Relaxed crystal structures

YBi2O4Br (P4/mmm), relaxed in r2SCAN:
{"group": "P4/mmm", "cell": {"a": 3.881, "c": 9.261}, "sites": [["Y", "1a", 0, 0, 0], ["Bi", "2h", 0.5, 0.5, 0.2681], ["O", "4i", 0, 0.5, 0.1488], ["Br", "1b", 0, 0, 0.5]]}
